Relaxed point defects in PbTe3CaMg (P3m1)

Each is one defect in a periodic cell, named by the atoms that it adds and removes. Nearby atoms may have rearranged, and its site needn't be the most stable one. Unless it was free, the lattice is the bulk crystal's, which may come from another functional.

One interstitial H atom (Ca9HMg9Pb9Te27, charge +1), loosely relaxed in HSE06:
55
Lattice="-13.2464 0 0 -6.6232 -11.4717 0 -6.6232 3.8239 10.9318" pbc="T T T"
Pb -6.631 -11.464 0.003
Pb -11.088 -11.393 0.087
Pb -15.415 -3.904 0.096
Pb -6.762 -3.891 0.192
Te -19.877 -8.908 1.949
Te -11.029 -8.905 1.948
Te -13.223 -5.09 1.944
Te -11.036 -1.275 1.948
Te -15.438 -8.905 1.955
Te -17.678 -5.108 1.98
Te -8.88 -5.115 1.974
Te -15.464 -1.278 1.954
Te -6.64 -1.27 1.974
Ca -15.456 -6.358 3.836
Ca -11.021 -6.364 3.849
Ca -13.251 -2.525 3.848
Ca -15.441 1.27 3.845
Ca -11.039 1.289 3.814
Ca -6.618 1.281 3.836
Ca -19.858 -6.382 3.865
Ca -17.661 -2.543 3.866
Ca -8.838 -2.525 3.865
Te -22.087 -7.643 5.738
Te -13.165 -7.599 5.686
Te -19.878 -3.832 5.747
Te -11.04 -3.846 5.735
Te -17.636 -7.672 5.768
Te -15.446 -3.835 5.754
Te -17.665 0.013 5.754
Te -13.23 0.01 5.76
Te -8.837 0.034 5.766
Mg -15.261 -8.813 7.104
Mg -19.917 -8.857 7.284
Mg -10.999 -1.365 7.279
Mg -22.074 -5.106 7.379
Mg -17.663 -5.097 7.361
Mg -13.258 -5.074 7.395
Mg -19.86 -1.29 7.36
Mg -15.445 -1.278 7.354
Mg -17.641 2.519 7.397
Te -19.863 -6.378 8.947
Te -15.466 -6.42 8.933
Te -11.045 -6.384 8.942
Te -17.652 -2.553 8.946
Te -8.827 -2.556 8.947
Te -6.672 1.277 8.932
Te -13.222 -2.516 8.958
Te -11.216 1.154 8.972
Te -15.407 1.268 8.955
H -9.749 2.018 8.958
Pb -22.091 -7.623 10.925
Pb -24.282 -3.835 10.928
Pb -19.875 -3.826 10.898
Pb -15.437 -3.847 10.876
Pb -17.677 0.035 10.87

One interstitial H atom (Ca9HMg9Pb9Te27, atomic moments summing to 0.5 μB), relaxed in HSE06:
55
Lattice="-13.2464 0 0 -6.6232 -11.4717 0 -6.6232 3.8239 10.9318" pbc="T T T"
Pb -11.054 -11.448 0.017
Pb -17.667 -7.646 0.013
Pb -13.251 -7.643 0.002
Pb -8.833 -7.648 0.003
Pb -15.44 -3.832 0.029
Pb -8.839 0.004 0.013
Pb -6.722 -3.882 0.087
Te -19.871 -8.913 1.972
Te -15.455 -8.917 1.973
Te -11.048 -8.921 1.967
Te -17.657 -5.093 1.969
Te -13.268 -5.084 1.957
Te -8.876 -5.124 2.042
Te -15.462 -1.263 1.96
Te -11.042 -1.265 1.966
Te -6.628 -1.271 1.965
Ca -15.468 -6.356 3.838
Ca -11.032 -6.355 3.836
Ca -17.665 -2.54 3.846
Ca -13.251 -2.532 3.841
Ca -15.456 1.286 3.844
Ca -11.044 1.278 3.844
Ca -6.625 1.262 3.837
Ca -19.87 -6.366 3.857
Ca -8.836 -2.538 3.85
Te -13.174 -7.608 5.699
Te -15.454 -3.823 5.743
Te -11.046 -3.821 5.75
Te -17.661 -0.001 5.741
Te -13.255 0 5.746
Te -22.085 -7.652 5.753
Te -17.664 -7.659 5.765
Te -19.872 -3.821 5.753
Te -8.838 0.001 5.759
Mg -15.272 -8.794 7.111
Mg -11.047 -1.298 7.349
Mg -13.275 2.556 7.345
Mg -22.083 -5.099 7.363
Mg -17.662 -5.095 7.371
Mg -13.254 -5.068 7.396
Mg -19.865 -1.273 7.369
Mg -15.455 -1.281 7.361
Mg -17.624 2.513 7.406
H -9.569 1.9 8.52
Te -19.875 -6.377 8.954
Te -11.041 -6.377 8.952
Te -15.453 -6.339 8.97
Te -17.66 -2.554 8.957
Te -13.245 -2.547 8.962
Te -8.832 -2.547 8.956
Te -15.434 1.263 8.967
Te -6.563 1.26 8.976
Te -11.26 1.164 9.079
Pb -13.257 -7.644 10.925
Pb -17.671 0.019 10.916

One interstitial H atom (Ca9HMg9Pb9Te27, charge -1), relaxed in HSE06:
55
Lattice="-13.2464 0 0 -6.6232 -11.4717 0 -6.6232 3.8239 10.9318" pbc="T T T"
Pb -8.831 -7.694 0.039
Pb -11.085 -3.792 0.044
Pb -6.579 -3.794 0.043
Te -15.455 -8.939 1.609
Te -8.83 -5.099 1.948
Te -19.814 -8.927 1.98
Te -11.093 -8.926 1.981
Te -17.627 -5.127 1.988
Te -13.28 -5.129 1.989
Te -15.454 -1.269 1.953
Te -11.025 -1.231 1.987
Te -6.634 -1.232 1.987
Ca -19.877 -6.36 3.819
Ca -11.029 -6.36 3.819
Ca -8.83 -2.558 3.82
Ca -17.666 -2.545 3.828
Ca -13.238 -2.544 3.828
Ca -15.453 1.293 3.824
Ca -17.369 -10.021 3.903
Ca -13.533 -10.02 3.903
Ca -15.451 -6.698 3.903
H -15.451 -8.879 4.496
Te -22.078 -7.646 5.734
Te -15.454 -3.882 5.683
Te -19.872 -3.826 5.733
Te -11.035 -3.827 5.734
Te -17.706 0.025 5.675
Te -13.201 0.028 5.673
Te -17.799 -7.579 5.841
Te -13.108 -7.579 5.844
Te -8.829 -0.158 5.837
Mg -15.453 -8.928 7.136
Mg -15.453 -1.284 7.252
Mg -22.075 -5.104 7.351
Mg -17.656 -5.06 7.368
Mg -13.251 -5.06 7.369
Mg -19.819 -1.295 7.362
Mg -11.087 -1.295 7.36
Mg -17.617 2.511 7.363
Mg -13.29 2.512 7.362
Te -15.451 -6.394 8.947
Te -8.828 -2.56 8.948
Te -17.605 -2.525 8.919
Te -13.3 -2.524 8.917
Te -15.452 1.19 8.913
Te -11.035 1.273 8.946
Te -6.62 1.272 8.948
Te -19.879 -6.372 8.958
Te -11.021 -6.372 8.957
Pb -26.48 -7.642 10.929
Pb -17.675 -7.641 10.93
Pb -19.845 -3.801 10.856
Pb -11.063 -3.802 10.855
Pb -8.831 -0.007 10.924
Pb -15.453 3.781 10.862
